Relaxed structures from a DFT study of atomic Cl adsorbed on amorphous HfO2 with 6.7 F per nm²

They can include metastable forms and reference structures, such as a clean host or a free molecule. Learned potentials proposed many of the starting structures, and made any amorphous part.

A slab (ClF8H6Hf28O55, net moment 1 μB), relaxed in r2SCAN+rVV10 with the first 49 atoms held:
98
Lattice="11.0452 0 0 -0.3012 10.8186 0 0 0 30" pbc="T T F"
H 3.936 6.808 5
O 4.146 7.473 5.655
H 0.503 1.544 6.021
H 2.618 3.776 6.006
O 1.034 0.885 6.479
O 1.971 3.436 6.627
H 6.892 8.544 6.691
O 1.544 9.102 6.869
O 9.528 8.735 7.066
Hf 3.057 7.979 7.209
H 4.377 10.627 7.22
O 2.018 6.307 7.3
O 4.565 9.685 7.311
O 6.901 8.257 7.61
Hf -0.088 9.996 7.559
O 10.165 4.413 7.75
Hf 2.333 1.742 7.914
O 4.261 1.958 7.916
Hf 1.026 4.792 7.981
H 6.879 6.044 7.958
O 9.872 0.572 8.287
O 6.962 5.309 8.578
O 7.571 2.533 8.751
Hf 8.725 8.243 8.782
O 1.72 0.124 8.932
Hf 5.617 9.168 9.042
O 1.548 3.061 9.13
Hf 8.717 4.309 9.109
O 3.958 7.954 9.117
Hf 5.618 2.347 9.356
O 9.403 6.454 9.389
O 10.53 9.066 9.431
O 5.564 0.263 9.567
Hf 8.797 1.012 9.78
O 7.66 9.826 9.836
O 0.983 5.385 9.872
O 5.046 4.194 9.951
O 6.887 7.56 9.973
O 9.74 2.813 10.215
Hf 6.206 5.764 10.69
O 1.466 8.172 10.661
Hf 0.733 10.249 10.7
Hf -0.152 6.857 10.828
Hf 0.517 3.438 10.92
O 7.726 4.499 10.956
O 4.279 2.079 11.061
O 6.846 1.814 11.203
Hf 3.387 7.977 11.179
O 5.192 9.052 11.168
O 10.114 0.287 11.214
O 0.886 1.432 11.373
O 4.164 6.142 11.354
O 10.312 5.014 11.601
O 2.717 10.187 11.564
Hf 5.271 0.342 11.688
Hf 4.046 3.948 11.828
O 9.399 8.162 11.795
Hf 7.346 8.688 11.827
O 2.038 4.016 12.16
O 6.843 6.803 12.397
Hf 7.39 3.193 12.614
O 6.738 10.441 12.628
O 5.776 4.414 12.654
O 0.391 9.893 12.738
O 0.394 6.833 12.914
Hf 10.738 1.04 13.151
O 8.806 1.784 13.233
O 2.97 8.083 13.231
O -0.025 3.124 13.276
O 4.379 0.153 13.49
O 3.786 2.731 13.541
Hf 10.308 5.099 13.606
O 8.325 4.697 13.742
Hf 2.224 10.069 13.725
Hf 10.099 8.556 13.775
O 6.37 1.942 13.938
O 7.885 8.528 13.94
O 1.534 1.182 14.044
Hf 1.939 3.306 14.163
Hf 7.487 6.541 14.263
O 9.47 10.453 14.275
Hf 7.801 0.435 14.395
O 3.309 5.141 14.362
Hf 1.904 6.845 14.418
O 9.505 6.75 14.632
O 0.863 5.026 14.844
F 5.466 7.064 14.75
Hf 4.609 1.562 14.933
O 0.936 8.575 14.856
F 6.085 0.114 15.589
F 3 10.781 15.597
F 5.2 3.483 15.775
Hf 4.634 5.453 15.785
F 2.872 2.593 15.88
F 6.763 5.523 15.938
F 3.178 7.036 16.036
Cl 8.62 1.576 16.383
F 4.176 5.244 17.602

A slab (ClF8H6Hf28O55, net moment 1 μB), relaxed in r2SCAN+rVV10 with the first 49 atoms held:
98
Lattice="11.0452 0 0 -0.3012 10.8186 0 0 0 30" pbc="T T F"
H 3.936 6.808 5
O 4.146 7.473 5.655
H 0.503 1.544 6.021
H 2.618 3.776 6.006
O 1.034 0.885 6.479
O 1.971 3.436 6.627
H 6.892 8.544 6.691
O 1.544 9.102 6.869
O 9.528 8.735 7.066
Hf 3.057 7.979 7.209
H 4.377 10.627 7.22
O 2.018 6.307 7.3
O 4.565 9.685 7.311
O 6.901 8.257 7.61
Hf -0.088 9.996 7.559
O 10.165 4.413 7.75
Hf 2.333 1.742 7.914
O 4.261 1.958 7.916
Hf 1.026 4.792 7.981
H 6.879 6.044 7.958
O 9.872 0.572 8.287
O 6.962 5.309 8.578
O 7.571 2.533 8.751
Hf 8.725 8.243 8.782
O 1.72 0.124 8.932
Hf 5.617 9.168 9.042
O 1.548 3.061 9.13
Hf 8.717 4.309 9.109
O 3.958 7.954 9.117
Hf 5.618 2.347 9.356
O 9.403 6.454 9.389
O 10.53 9.066 9.431
O 5.564 0.263 9.567
Hf 8.797 1.012 9.78
O 7.66 9.826 9.836
O 0.983 5.385 9.872
O 5.046 4.194 9.951
O 6.887 7.56 9.973
O 9.74 2.813 10.215
Hf 6.206 5.764 10.69
O 1.466 8.172 10.661
Hf 0.733 10.249 10.7
Hf -0.152 6.857 10.828
Hf 0.517 3.438 10.92
O 7.726 4.499 10.956
O 4.279 2.079 11.061
O 6.846 1.814 11.203
Hf 3.387 7.977 11.179
O 5.192 9.052 11.168
O 10.098 0.298 11.257
O 0.865 1.409 11.356
O 4.186 6.145 11.365
O 10.282 5.049 11.579
O 2.761 10.2 11.568
Hf 5.198 0.339 11.659
Hf 4.05 3.951 11.847
O 9.397 8.175 11.798
Hf 7.364 8.662 11.773
O 2.069 4.024 12.165
O 6.869 6.798 12.389
O 6.757 10.457 12.499
Hf 7.403 3.178 12.616
O 5.796 4.399 12.674
O 0.403 9.898 12.754
O 0.385 6.853 12.907
O -0.007 3.155 13.054
O 2.988 8.067 13.215
Hf 10.793 1.079 13.258
O 8.804 1.75 13.314
O 4.491 0.07 13.541
O 3.818 2.722 13.56
Hf 10.306 5.088 13.581
Hf 2.27 10.07 13.732
O 8.32 4.705 13.753
Hf 10.132 8.575 13.774
O 1.719 1.153 13.88
O 6.408 1.89 13.942
O 7.831 8.613 13.926
Hf 7.778 0.245 14.195
Hf 1.91 3.281 14.211
Hf 7.492 6.559 14.257
O 3.32 5.111 14.376
Hf 1.919 6.835 14.4
O 9.478 10.454 14.364
O 9.487 6.785 14.602
F 5.464 7.057 14.731
O 0.872 5.062 14.781
Hf 4.64 1.578 14.917
O 0.955 8.572 14.854
F 3.059 10.783 15.613
F 6.398 0.194 15.723
Cl 10.881 2.318 15.712
F 5.286 3.485 15.77
Hf 4.648 5.44 15.777
F 2.965 2.589 15.889
F 6.788 5.561 15.944
F 3.192 7.026 16.026
F 4.194 5.222 17.595
